Relaxed structures: GaSb/In0.5Al0.4375Ga0.0625As on InAs(001)

Each layer is strained to the substrate's lattice, and an alloy is one quasirandom cell.

Bulk In0.5Al0.4375Ga0.0625As, strained in its (001) plane (7 Al, 16 As, 1 Ga and 8 In atoms), relaxed in r2SCAN+rVV10:
32
Lattice="8.6069 0 0 0 8.6069 0 0 0 11.2602" pbc="T T T"
Al 0.03 4.334 0.64
Al 4.275 4.333 0.649
In 0.035 8.573 0.652
Al 4.274 8.576 0.663
As 6.455 4.303 1.879
As 6.349 0.003 1.996
As 2.153 4.417 1.99
As 2.267 8.502 2.108
In 2.189 2.191 3.468
In 6.417 2.191 3.466
Al 2.184 6.422 3.461
In 6.417 6.418 3.459
As 0.107 6.454 4.806
As 8.605 2.149 4.927
As 4.189 6.342 4.924
As 4.304 2.259 5.046
In 0.04 4.341 6.383
Al 4.269 4.339 6.389
In 0.041 8.566 6.386
In 4.265 8.567 6.392
As 6.352 4.415 7.739
As 2.264 4.305 7.861
As 6.458 8.5 7.851
As 2.151 0 7.975
Al 2.183 2.184 9.214
In 6.418 2.187 9.202
Al 2.182 6.425 9.203
Ga 6.42 6.423 9.191
As -0.001 6.345 10.453
As 0.105 2.258 10.556
As 4.3 6.454 10.565
As 4.191 2.15 10.669

A superlattice of the two layers (11 Al, 24 As, 25 Ga, 12 In and 24 Sb atoms), relaxed in r2SCAN:
96
Lattice="8.6069 0 0 0 8.6069 0 0 0 35.3079" pbc="T T T"
Ga 0.015 4.319 0.767
Ga 4.284 4.321 0.807
Ga 0.014 8.592 0.76
Ga 4.285 8.591 0.776
Sb 2.145 0.001 2.318
Sb 2.14 4.304 2.331
Sb 6.463 4.324 2.293
Sb 6.457 8.588 2.281
Ga 2.144 2.15 3.846
Ga 6.457 2.15 3.8
Ga 2.145 6.459 3.845
Ga 6.459 6.458 3.839
Sb 8.594 2.149 5.363
Sb 4.312 2.151 5.355
Sb 4.304 6.457 5.366
Sb 8.604 6.457 5.376
Ga 4.306 0.002 6.894
Ga 8.603 0.002 6.9
Ga 4.306 4.301 6.893
Ga 8.603 4.301 6.898
Sb 2.15 0.001 8.423
Sb 6.455 -0.001 8.428
Sb 2.152 4.302 8.426
Sb 6.454 4.303 8.431
Ga 2.149 2.149 9.957
Ga 6.457 2.149 9.958
Ga 2.149 6.457 9.959
Ga 6.457 6.457 9.96
Sb 4.304 2.142 11.48
Sb -0.001 2.151 11.492
Sb 4.305 6.463 11.487
Sb 8.605 6.456 11.499
Ga 4.306 0.003 13.031
Ga 8.605 0.003 13.033
Ga 4.307 4.298 12.993
Ga 8.605 4.299 13.03
Sb 2.171 4.298 14.531
Sb 6.437 4.292 14.544
Sb 2.153 0.002 14.56
Sb 6.454 0.012 14.572
Ga 2.172 2.162 16.081
Ga 6.434 2.165 16.118
Ga 2.173 6.441 16.067
Ga 6.435 6.444 16.069
Sb 0.018 2.23 17.597
Sb 0.001 6.375 17.554
Sb 4.304 6.461 17.627
Sb 4.283 2.144 17.67
Al 0.021 4.323 19.206
Al 4.289 4.322 19.191
In 0.028 8.587 19.228
Al 4.288 8.586 19.223
As 6.454 4.304 20.458
As 2.161 4.399 20.54
As 6.347 0.001 20.586
As 2.273 8.512 20.669
Al 2.189 6.42 22.014
In 6.416 6.418 22.047
In 2.193 2.189 22.051
In 6.414 2.191 22.052
As 0.118 6.451 23.372
As 0.001 2.149 23.504
As 4.181 6.337 23.496
As 4.304 2.26 23.629
In 0.046 4.342 24.958
Al 4.267 4.34 24.966
In 0.047 8.561 24.96
In 4.263 8.563 24.968
As 6.352 4.416 26.308
As 2.267 4.306 26.436
As 6.459 8.5 26.424
As 2.153 0.001 26.554
Al 2.185 2.188 27.791
In 6.415 2.19 27.778
Al 2.184 6.422 27.778
Ga 6.419 6.421 27.763
As 0.001 6.337 29.016
As 0.108 2.268 29.126
As 4.299 6.452 29.141
As 4.187 2.154 29.252
Al 0.032 4.339 30.479
Al 4.272 4.337 30.497
In 0.037 8.57 30.456
Al 4.27 8.573 30.499
As 6.458 4.308 31.719
As 6.363 0.001 31.801
As 2.149 4.427 31.846
As 2.248 8.492 31.93
In 2.167 2.176 33.286
In 6.437 2.177 33.28
Al 2.167 6.439 33.321
In 6.438 6.435 33.286
As 4.211 6.437 34.748
As 0.089 6.454 34.712
As 4.302 2.169 34.824
As 8.605 2.154 34.785
